Relaxed structures: Fm-3m CsF(110) on Fddd Ag2SeO4(011)

2 cells of CsF(110) on 1 of Ag2SeO4(011), with [001] along [100]; the film is strained by +0.1% and −1.5% in the plane and +1.0% along its normal. The learned potential PET-MAD placed the film on the substrate, for up to three pairs of terminations. DFT then relaxed up to 6 Å on each side of the interface, with the rest of the substrate held and the rest of the film rigid, and the same atoms of each slab alone.

The interface (24 Ag, 18 Cs, 18 F, 48 O and 12 Se atoms), relaxed in r2SCAN+rVV10:
120
Lattice="5.9573 0 0 0 8.2914 0 0 0 56" pbc="T T F"
O 0.469 3.708 7.021
O 0.989 7.856 7.019
Ag 2.938 0.35 7.53
Ag 4.484 4.503 7.536
O 4.939 1.056 8.092
O 2.476 5.207 8.082
Se 1.495 3.872 8.293
Se 5.93 8.019 8.3
O 2.473 2.545 8.448
O 4.957 6.689 8.467
O 0.647 4.029 9.721
O 0.832 8.184 9.721
Ag 4.545 2.665 9.818
Ag 2.879 6.81 9.818
Ag 1.508 1.816 10.88
Ag 5.94 5.958 10.882
O 3.529 0.468 11.028
O 3.917 4.615 11.027
O 5.404 1.95 12.217
O 2.043 6.096 12.217
Se 4.468 0.583 12.392
Se 2.979 4.729 12.392
O 2.043 3.361 12.567
O 5.404 7.507 12.567
O 3.532 0.706 13.765
O 3.914 4.852 13.765
Ag 0 3.542 13.868
Ag 1.489 7.688 13.868
Ag 2.979 2.66 14.965
Ag 4.468 6.806 14.965
O 0.936 1.351 15.068
O 0.554 5.497 15.068
O 5.022 2.841 16.266
O 2.425 6.987 16.266
Se 0 1.474 16.441
Se 1.489 5.619 16.441
O 5.022 0.106 16.616
O 2.425 4.252 16.616
O 0.936 1.597 17.814
O 0.554 5.742 17.814
Ag 2.979 0.287 17.917
Ag 4.468 4.433 17.917
Ag 1.489 3.551 19.014
Ag 0 7.697 19.014
O 3.532 2.241 19.117
O 3.914 6.387 19.117
O 5.404 3.732 20.315
O 2.043 7.878 20.315
Se 4.468 2.364 20.49
Se 2.979 6.51 20.49
O 5.404 0.997 20.665
O 2.043 5.143 20.665
O 3.532 2.487 21.863
O 3.914 6.633 21.863
Ag 1.489 1.178 21.966
Ag 0 5.324 21.966
Ag 4.468 0.296 23.063
Ag 2.979 4.441 23.063
O 0.936 3.132 23.166
O 0.554 7.278 23.166
O 2.425 0.477 24.364
O 5.022 4.623 24.364
Se 0 3.255 24.539
Se 1.489 7.401 24.539
O 5.022 1.888 24.714
O 2.425 6.033 24.714
Ag 2.99 2.221 25.901
O 0.919 3.381 25.914
Ag 4.455 6.369 25.901
O 0.57 7.526 25.915
O 3.954 0.108 27.101
O 3.499 4.249 27.098
Ag 0.123 1.218 27.207
Ag 1.377 5.364 27.206
Se 3.108 0.196 28.523
O 2.123 1.529 28.461
Se 4.345 4.34 28.519
O 5.33 5.672 28.453
O 5.256 2.972 28.733
O 2.196 7.119 28.731
Ag 1.282 3.509 29.726
Ag 0.212 7.649 29.725
O 4.136 0.339 29.806
O 3.317 4.488 29.802
Cs 4.011 2.451 31.921
F 1.038 2.718 31.883
Cs 3.437 6.593 31.922
F 0.453 6.858 31.883
F 3.737 0.436 34.012
Cs 0.776 0.564 33.957
F 3.712 4.581 34.015
Cs 0.715 4.71 33.962
F 0.703 2.612 36.109
Cs 3.691 2.557 36.12
Cs 3.759 6.705 36.12
F 0.789 6.76 36.109
Cs 0.746 0.504 38.237
F 3.725 0.504 38.237
Cs 0.746 4.65 38.237
F 3.725 4.65 38.237
F 0.746 2.577 40.362
Cs 3.725 2.577 40.362
F 0.746 6.723 40.362
Cs 3.725 6.723 40.362
Cs 0.746 0.504 42.488
F 3.725 0.504 42.488
Cs 0.746 4.65 42.488
F 3.725 4.65 42.488
F 0.733 2.582 44.579
Cs 3.714 2.574 44.647
F 0.733 6.727 44.579
Cs 3.714 6.72 44.647
Cs 0.751 0.508 46.761
Cs 0.751 4.654 46.761
F 3.722 0.501 46.92
F 3.722 4.647 46.92
F 0.742 2.586 48.713
F 0.742 6.732 48.713
Cs 3.725 2.571 48.906
Cs 3.725 6.717 48.906

The strained slab of Fm-3m CsF(110) alone (18 Cs and 18 F atoms), relaxed in r2SCAN+rVV10:
36
Lattice="5.9573 0 0 0 8.2914 0 0 0 30.24" pbc="T T F"
Cs 3.703 2.578 6.638
Cs 3.717 6.72 6.631
F 0.718 2.581 6.792
F 0.736 6.724 6.783
F 3.715 0.502 8.606
F 3.712 4.652 8.61
Cs 0.737 0.503 8.736
Cs 0.734 4.655 8.74
F 0.745 2.579 10.92
Cs 3.724 2.577 10.863
F 0.742 6.727 10.924
Cs 3.721 6.726 10.868
Cs 0.748 0.507 13.009
F 3.727 0.507 13.009
Cs 0.748 4.652 13.009
F 3.727 4.652 13.009
F 0.748 2.579 15.135
Cs 3.727 2.579 15.135
F 0.748 6.725 15.135
Cs 3.727 6.725 15.135
Cs 0.748 0.507 17.261
F 3.727 0.507 17.261
Cs 0.748 4.652 17.261
F 3.727 4.652 17.261
F 0.735 2.584 19.352
Cs 3.716 2.576 19.419
F 0.735 6.73 19.352
Cs 3.716 6.722 19.419
Cs 0.753 0.511 21.533
Cs 0.753 4.657 21.533
F 3.724 0.504 21.692
F 3.724 4.649 21.692
F 0.744 2.588 23.485
F 0.744 6.734 23.485
Cs 3.727 2.574 23.678
Cs 3.727 6.72 23.678
